Relaxed crystal structures

BaGdCuO2(BO3) (P4bm), relaxed in r2SCAN:
{"group": "P4bm", "cell": {"a": 5.465, "c": 7.449}, "sites": [["Ba", "2a", 0, 0, 0], ["Gd", "2a", 0, 0, 0.4923], ["Cu", "2b", 0.5, 0, 0.2778], ["B", "2b", 0.5, 0, 0.7527], ["O", "2b", 0.5, 0, 0.9385], ["O", "4c", 0.1569, 0.6569, 0.6641], ["O", "4c", 0.2525, 0.7525, 0.2923]]}
